Relaxed structures: In0.25Al0.5625Ga0.1875P/In0.125Al0.875As0.9375P0.0625 on In0.25Ga0.75P(001)

Each layer is strained to the substrate's lattice, and an alloy is one quasirandom cell.

Bulk In0.25Al0.5625Ga0.1875P, strained in its (001) plane (9 Al, 3 Ga, 4 In and 16 P atoms), relaxed in r2SCAN+rVV10:
32
Lattice="7.8461 0 0 0 7.8461 0 0 0 11.1447" pbc="T T T"
Ga 0.015 3.977 0.667
Al 3.91 3.968 0.669
In 0.012 7.803 0.672
Al 3.909 7.797 0.675
P 1.962 4.034 2.024
P 5.887 4.017 2.004
P 2.06 7.743 2.114
P 5.789 7.752 2.093
In 1.974 1.986 3.507
In 5.873 1.983 3.507
Al 1.972 5.866 3.502
Ga 5.871 5.863 3.498
P 0.01 5.886 4.855
P 3.909 5.866 4.874
P 0.001 1.963 5.053
P 3.923 1.962 5.078
Ga 0.018 3.973 6.291
Al 3.909 3.965 6.288
Al 0.015 7.8 6.297
Al 3.906 7.791 6.298
P 5.875 4.032 7.576
P 5.884 7.735 7.6
P 1.977 3.937 7.663
P 1.96 7.835 7.688
Al 1.979 1.98 9.04
In 5.865 1.976 9.029
Al 1.977 5.87 9.029
Al 5.869 5.868 9.026
P 7.845 5.792 10.314
P 0.093 2.061 10.447
P 3.923 5.882 10.4
P 3.827 1.959 10.535

Bulk In0.125Al0.875As0.9375P0.0625, strained in its (001) plane (14 Al, 15 As, 2 In and 1 P atoms), relaxed in r2SCAN+rVV10:
32
Lattice="7.8461 0 0 0 7.8461 0 0 0 11.705" pbc="T T T"
Al 3.905 0.03 0.669
Al 0.021 3.933 0.709
Al 3.906 3.891 0.672
Al 0.019 7.837 0.709
As 5.867 4.013 2.072
As 5.873 7.757 2.09
As 1.974 0.007 2.181
As 1.985 3.914 2.164
Al 1.985 1.972 3.634
In 5.862 1.972 3.633
Al 1.986 5.873 3.624
Al 5.857 5.873 3.619
As 7.841 5.788 5.026
As 0.098 2.059 5.121
As 3.924 5.886 5.121
As 3.826 1.957 5.215
Al 0.011 3.94 6.615
Al 3.911 3.941 6.61
In 0.011 7.829 6.619
Al 3.912 7.826 6.614
As 1.965 3.927 8.077
As 5.88 3.916 8.06
As 2.064 0.001 8.169
As 5.783 0.007 8.152
Al 1.974 5.867 9.533
Al 5.87 5.865 9.535
Al 2.013 1.983 9.571
Al 5.832 1.981 9.571
As 0.002 1.964 10.973
P 3.921 1.973 10.99
As 0.011 5.883 10.955
As 3.91 5.871 10.977

A superlattice of the two layers (33 Al, 23 As, 5 Ga, 10 In and 25 P atoms), relaxed in r2SCAN:
96
Lattice="7.8461 0 0 0 7.8461 0 0 0 34.279" pbc="T T T"
Ga 0.013 4.001 0.671
Al 3.914 3.984 0.677
In 0.01 7.787 0.668
Al 3.913 7.785 0.689
P 1.963 4.046 2.024
P 5.888 4.03 2.008
P 2.057 7.735 2.114
P 5.794 7.743 2.097
In 1.974 1.987 3.495
In 5.875 1.984 3.499
Al 1.973 5.869 3.508
Ga 5.872 5.866 3.509
P 0.013 5.888 4.857
P 3.909 5.867 4.875
P 0.003 1.963 5.045
P 3.923 1.964 5.067
Ga 0.021 3.971 6.283
Al 3.91 3.963 6.279
Al 0.016 7.803 6.289
Al 3.907 7.794 6.288
P 5.876 4.031 7.563
P 5.884 7.736 7.586
P 1.98 3.936 7.652
P 1.962 7.836 7.676
Al 1.98 1.98 9.023
In 5.865 1.976 9.011
Al 1.978 5.87 9.009
Al 5.87 5.868 9.007
P 0 5.792 10.289
P 0.094 2.061 10.425
P 3.924 5.882 10.378
P 3.827 1.959 10.514
Ga 0.016 3.977 11.783
Al 3.911 3.967 11.787
In 0.012 7.802 11.79
Al 3.909 7.797 11.793
P 1.963 4.035 13.137
P 5.887 4.016 13.118
P 2.062 7.74 13.228
P 5.787 7.75 13.207
In 1.972 1.986 14.612
In 5.875 1.981 14.616
Al 1.972 5.866 14.613
Ga 5.868 5.863 14.61
P 0.01 5.88 15.959
P 3.908 5.862 15.98
P 0.002 1.96 16.17
P 3.921 1.963 16.187
Al 0.018 3.972 17.399
Al 3.907 3.966 17.401
Al 0.016 7.791 17.399
Al 3.905 7.788 17.399
As 5.876 4.047 18.779
As 5.883 7.72 18.796
As 1.972 3.947 18.867
As 1.961 7.817 18.885
Al 1.982 1.971 20.299
In 5.862 1.97 20.295
Al 1.975 5.87 20.35
Al 5.866 5.871 20.347
As 7.841 5.786 21.749
As 0.097 2.059 21.791
As 3.922 5.884 21.825
As 3.824 1.956 21.881
Al 0.01 3.927 23.303
Al 3.91 3.932 23.291
In 0.009 7.84 23.306
Al 3.91 7.833 23.295
As 5.877 3.912 24.74
As 2.065 0.003 24.847
As 5.78 0.009 24.831
As 1.966 3.923 24.757
Al 2.013 1.982 26.243
Al 5.83 1.98 26.244
Al 1.974 5.867 26.205
Al 5.869 5.866 26.208
As 0.001 1.964 27.635
As 0.011 5.884 27.628
As 3.909 5.873 27.649
P 3.92 1.972 27.652
Al 3.903 0.038 29.036
Al 3.905 3.884 29.034
Al 0.022 3.927 29.075
Al 0.02 7.844 29.076
As 5.864 3.997 30.429
As 1.974 0.027 30.546
As 1.987 3.9 30.524
As 5.872 7.775 30.451
Al 1.994 5.873 31.947
Al 5.851 5.871 31.942
Al 1.989 1.979 32.025
In 5.86 1.976 32.019
As 7.843 5.797 33.316
As 3.925 5.888 33.432
As 0.095 2.063 33.515
As 3.829 1.958 33.616
